Relaxed point defects in B2Be7Si7As16 (P-4)

Each is one defect in a periodic cell, named by the atoms that it adds and removes. Nearby atoms may have rearranged, and its site needn't be the most stable one. Unless it was free, the lattice is the bulk crystal's, which may come from another functional.

One interstitial H atom (As64B8Be28HSi28, charge +1), loosely relaxed in HSE06:
129
Lattice="10.5069 0 0 0 10.5069 0 0 0 21.1297" pbc="T T T"
B 7.888 2.621 -0.001
B 2.634 7.874 -0.001
As 1.268 1.363 1.136
As 6.521 1.363 1.137
As 3.997 3.88 1.136
As 9.252 3.881 1.138
As 1.268 6.615 1.136
As 6.521 6.617 1.137
As 4 9.134 1.138
As 9.251 9.134 1.136
Be 0.006 2.621 2.486
Be 5.257 2.622 2.485
Si 2.633 5.249 2.489
Si 7.885 5.248 2.489
Be 0.005 7.874 2.483
Be 5.262 7.877 2.487
Si 2.634 10.503 2.488
Si 7.886 10.502 2.488
As 3.934 1.419 3.828
As 9.186 1.42 3.827
As 1.331 3.825 3.826
As 6.581 3.826 3.825
As 3.934 6.674 3.825
As 9.186 6.674 3.825
As 1.331 9.077 3.822
As 6.585 9.082 3.829
Si 0.004 5.249 5.148
Si 0.005 10.498 5.146
Be 2.634 2.626 5.187
Be 7.88 2.623 5.185
Si 5.256 5.249 5.152
Be 2.633 7.879 5.184
Be 7.887 7.877 5.187
Si 5.259 10.504 5.155
As 1.418 1.291 6.502
As 6.67 1.299 6.515
As 3.847 3.95 6.518
As 9.095 3.951 6.508
As 1.42 6.549 6.508
As 6.67 6.55 6.507
As 3.844 9.203 6.513
As 9.101 9.205 6.514
Si 5.261 2.626 7.849
Si 10.489 2.594 7.821
Si 0.02 7.884 7.834
Si 5.261 7.877 7.836
Be 2.636 0.005 7.868
Be 7.875 5.246 7.863
Be 2.627 5.256 7.867
Be 7.879 10.5 7.871
As 3.954 1.219 9.205
As 9.201 1.202 9.207
As 1.306 3.997 9.167
As 6.567 4.034 9.208
As 3.966 6.458 9.2
As 9.177 6.508 9.181
As 1.308 9.302 9.203
As 6.554 9.29 9.202
Be 10.319 5.114 10.416
Si 7.881 2.615 10.544
Si 2.719 7.953 10.505
Be 0.007 0.001 10.566
Be 5.272 0.018 10.56
Si 2.626 2.613 10.552
Be 5.269 5.252 10.565
Si 7.864 7.89 10.554
H 1.187 5.562 10.982
As 1.219 1.313 11.904
As 6.479 1.319 11.905
As 4.055 3.923 11.888
As 9.278 3.912 11.927
As 6.47 6.57 11.903
As 4.083 9.218 11.92
As 9.282 9.197 11.888
As 1.404 6.702 12.039
Si 2.633 0.002 13.248
Si 7.886 0.003 13.253
Be 0.019 2.616 13.263
Be 5.259 2.614 13.261
Si 2.731 5.208 13.334
Si 7.867 5.249 13.253
Be 5.278 7.88 13.267
Be 10.416 7.896 13.281
As 3.942 1.406 14.599
As 9.204 1.406 14.596
As 1.326 3.831 14.606
As 6.575 3.826 14.598
As 9.177 6.643 14.609
As 3.988 6.672 14.639
As 1.326 9.072 14.579
As 6.585 9.094 14.6
Si 0.005 10.491 15.939
Si 5.261 10.501 15.944
Be 2.641 2.615 15.958
Be 7.892 2.617 15.951
Si 0.011 5.248 15.952
Si 5.286 5.237 15.971
Be 2.633 7.874 15.957
Be 7.883 7.877 15.96
As 1.427 1.295 17.279
As 6.679 1.303 17.284
As 3.845 3.937 17.291
As 9.097 3.937 17.285
As 1.426 6.558 17.288
As 6.689 6.56 17.301
As 3.842 9.194 17.284
As 9.096 9.191 17.286
Si 0.008 2.615 18.615
Si 5.263 2.619 18.622
Be 2.634 5.247 18.65
Si 0.007 7.875 18.622
Si 5.258 7.875 18.622
Be 2.635 10.5 18.648
Be 7.886 10.502 18.647
Be 7.894 5.246 18.655
As 3.893 1.263 19.978
As 9.144 1.264 19.978
As 1.375 3.974 19.976
As 6.63 3.977 19.98
As 3.89 6.518 19.98
As 9.148 6.517 19.981
As 1.376 9.231 19.979
As 6.628 9.232 19.977
B 2.633 2.62 21.126
B 0.008 5.247 21.121
B 5.26 5.248 21.122
B 7.886 7.875 21.127
B 0.006 10.501 21.12
B 5.26 10.501 21.122

One interstitial H atom (As64B8Be28HSi28, atomic moments summing to 0.5 μB), relaxed in HSE06:
129
Lattice="10.5069 0 0 0 10.5069 0 0 0 21.1297" pbc="T T T"
B 7.91 2.637 0.006
B 2.72 2.708 0.002
B 5.232 5.227 0.007
B 0.005 5.262 -0.001
B 7.737 7.751 0.025
B 2.64 7.907 0.009
H 10.163 10.194 0.787
As 6.529 1.362 1.138
As 1.412 1.533 1.118
As 4.023 3.906 1.145
As 1.269 6.625 1.144
As 9.254 3.897 1.154
As 6.427 6.545 1.158
As 4.001 9.152 1.155
As 8.879 8.733 1.417
Si 2.641 0.038 2.485
Be 0.024 2.641 2.486
Be 5.264 2.62 2.501
Si 7.87 5.24 2.514
Si 2.626 5.252 2.506
Be 5.231 7.872 2.516
Si 7.795 10.47 2.55
Be 0.009 7.793 2.557
As 9.196 1.385 3.801
As 1.308 9.112 3.807
As 3.937 1.425 3.859
As 1.322 3.832 3.856
As 6.578 3.813 3.853
As 9.17 6.632 3.896
As 3.913 6.674 3.855
As 6.517 9.073 3.905
Be 2.629 2.629 5.212
Be 7.89 2.597 5.191
Si 5.25 5.247 5.176
Si 10.503 5.221 5.215
Be 2.601 7.888 5.194
Be 7.865 7.873 5.227
Si 5.214 10.504 5.222
Si 10.5 10.5 5.178
As 1.408 1.3 6.532
As 6.66 1.297 6.539
As 3.844 3.949 6.542
As 9.089 3.915 6.549
As 6.654 6.546 6.545
As 1.403 6.558 6.539
As 9.088 9.201 6.538
As 3.806 9.193 6.557
Si 5.257 2.627 7.882
Si 10.505 2.609 7.887
Be 7.877 5.242 7.896
Be 2.626 5.255 7.896
Si 5.243 7.876 7.879
Si 10.501 7.881 7.879
Be 2.609 10.505 7.907
Be 7.877 10.505 7.899
As 3.943 1.215 9.226
As 9.199 1.204 9.239
As 1.306 4.034 9.226
As 6.558 4.04 9.235
As 3.941 6.468 9.234
As 9.198 6.465 9.226
As 1.299 9.287 9.238
As 6.555 9.29 9.226
Be 5.254 0.004 10.583
Si 2.629 2.629 10.57
Si 7.881 2.626 10.569
Be -0.001 5.251 10.584
Be 5.252 5.257 10.589
Si 2.627 7.882 10.576
Si 7.877 7.879 10.565
Be 0.001 10.505 10.596
As 1.219 1.327 11.923
As 6.472 1.321 11.919
As 4.042 3.935 11.919
As 9.29 3.936 11.92
As 1.212 6.574 11.918
As 6.47 6.575 11.921
As 4.044 9.191 11.919
As 9.29 9.185 11.915
Si 2.635 0.007 13.26
Si 7.887 0.002 13.257
Be 0.008 2.64 13.278
Be 5.259 2.63 13.273
Si 2.631 5.26 13.257
Si 7.883 5.258 13.265
Be 0.003 7.889 13.271
Be 5.256 7.883 13.277
As 3.947 1.418 14.611
As 9.198 1.416 14.601
As 6.578 3.84 14.611
As 1.326 3.859 14.616
As 3.934 6.673 14.612
As 9.191 6.68 14.604
As 1.32 9.107 14.606
As 6.584 9.097 14.605
Si 5.282 0.011 15.947
Si 5.261 5.26 15.947
Si 0.007 0.012 15.955
Be 2.641 2.64 15.959
Be 7.898 2.628 15.958
Si 0.008 5.284 15.951
Be 2.626 7.898 15.962
Be 7.886 7.886 15.967
As 1.433 1.321 17.289
As 6.704 1.307 17.307
As 3.849 3.957 17.299
As 9.102 3.966 17.278
As 1.411 6.599 17.314
As 6.674 6.567 17.299
As 3.858 9.214 17.277
As 9.096 9.21 17.303
Be 2.667 0.017 18.633
Si 5.281 2.633 18.616
Si 0.02 2.663 18.602
Be 2.631 5.281 18.644
Be 7.891 5.255 18.649
Si 5.254 7.891 18.623
Be 7.923 0.002 18.693
Si -0.001 7.925 18.669
As 3.914 1.296 19.977
As 9.202 1.319 19.984
As 1.386 4.014 19.976
As 6.633 3.984 19.988
As 3.887 6.536 19.986
As 9.131 6.52 19.995
As 6.623 9.225 20
As 1.424 9.284 19.983
B 5.261 0.005 21.126
B 0.267 0.276 21.058

One interstitial H atom (As64B8Be28HSi28, charge -1), relaxed in HSE06:
129
Lattice="10.5069 0 0 0 10.5069 0 0 0 21.1297" pbc="T T T"
B 7.9 2.636 0.003
B 5.26 5.253 -0.001
B 0.004 10.497 0.004
B 4.711 0.536 0.482
As 1.255 1.364 1.145
As 3.987 3.895 1.141
As 9.26 3.882 1.144
As 1.272 6.619 1.138
As 6.546 6.607 1.127
As 3.96 9.132 1.144
As 9.26 9.111 1.127
As 6.537 1.46 1.183
H 4.076 1.166 1.294
Be -0.001 2.613 2.501
Be 5.261 2.67 2.55
Si 7.881 5.242 2.502
Si 2.635 5.258 2.499
Be 0.011 7.882 2.501
Be 5.27 7.884 2.462
Si 2.615 10.488 2.52
Si 7.869 10.495 2.457
As 9.167 1.406 3.829
As 1.333 3.825 3.84
As 3.938 6.688 3.832
As 9.189 6.67 3.835
As 6.577 9.085 3.827
As 3.927 1.415 3.874
As 6.579 3.857 3.88
As 1.304 9.089 3.87
Be 2.627 2.622 5.219
Be 7.88 2.615 5.204
Si 0.004 5.247 5.166
Si 5.253 5.277 5.187
Be 2.627 7.879 5.203
Be 7.883 7.881 5.194
Si 5.257 10.501 5.178
Si 10.487 10.504 5.179
As 1.404 1.296 6.534
As 6.671 1.293 6.538
As 9.102 3.941 6.529
As 3.847 3.953 6.536
As 1.416 6.547 6.53
As 6.671 6.565 6.54
As 3.848 9.196 6.536
As 9.088 9.198 6.541
Si 0.004 2.621 7.872
Si 5.259 2.622 7.867
Be 2.631 5.249 7.893
Be 7.886 5.246 7.885
Si 0.004 7.873 7.866
Si 5.259 7.878 7.876
Be 2.629 10.501 7.887
Be 7.882 10.498 7.899
As 3.953 1.208 9.219
As 9.207 1.207 9.225
As 1.314 4.029 9.224
As 6.569 4.028 9.223
As 3.957 6.46 9.225
As 9.209 6.458 9.219
As 1.313 9.282 9.222
As 6.568 9.281 9.231
Si 2.634 2.616 10.562
Si 7.888 2.615 10.565
Be 0.008 5.243 10.577
Be 5.262 5.241 10.58
Si 2.636 7.87 10.561
Si 7.892 7.866 10.566
Be 0.009 10.496 10.58
Be 5.261 10.495 10.574
As 1.229 1.305 11.913
As 6.478 1.299 11.906
As 4.048 3.919 11.912
As 9.304 3.92 11.908
As 1.227 6.559 11.908
As 6.481 6.556 11.914
As 4.052 9.175 11.906
As 9.305 9.173 11.915
Be 0.007 2.61 13.268
Be 5.266 2.601 13.259
Si 2.638 5.242 13.255
Si 7.893 5.231 13.256
Be 0.021 7.864 13.269
Be 5.266 7.868 13.267
Si 2.648 10.493 13.253
Si 7.889 10.49 13.255
As 3.955 1.393 14.604
As 9.203 1.388 14.602
As 1.33 3.824 14.597
As 6.587 3.799 14.587
As 3.956 6.646 14.599
As 9.205 6.647 14.595
As 1.355 9.073 14.596
As 6.582 9.081 14.605
Si 0.015 5.237 15.945
Si 5.273 5.214 15.926
Si 0.025 10.475 15.932
Be 2.64 2.608 15.952
Be 7.884 2.588 15.966
Be 2.669 7.872 15.97
Be 7.893 7.854 15.952
Si 5.266 10.487 15.965
As 1.427 1.29 17.279
As 6.68 1.271 17.325
As 3.847 3.93 17.28
As 9.102 3.916 17.278
As 6.682 6.514 17.256
As 1.435 6.555 17.279
As 3.89 9.167 17.332
As 9.109 9.181 17.274
Si 0.007 2.608 18.625
Si 5.253 2.619 18.633
Be 7.899 5.231 18.637
Be 2.645 5.253 18.646
Si 0.011 7.862 18.62
Si 5.364 7.853 18.647
Be 2.636 10.496 18.648
Be 7.899 10.426 18.671
As 9.14 1.25 19.981
As 3.76 1.383 19.973
As 1.344 4.015 19.977
As 6.629 3.98 19.98
As 3.914 6.522 19.967
As 9.194 6.459 19.982
As 6.758 9.089 20.003
As 1.374 9.226 19.979
B 2.552 2.703 21.103
B 0.02 5.242 21.119
B 7.966 7.787 21.079
B 2.637 7.868 21.122
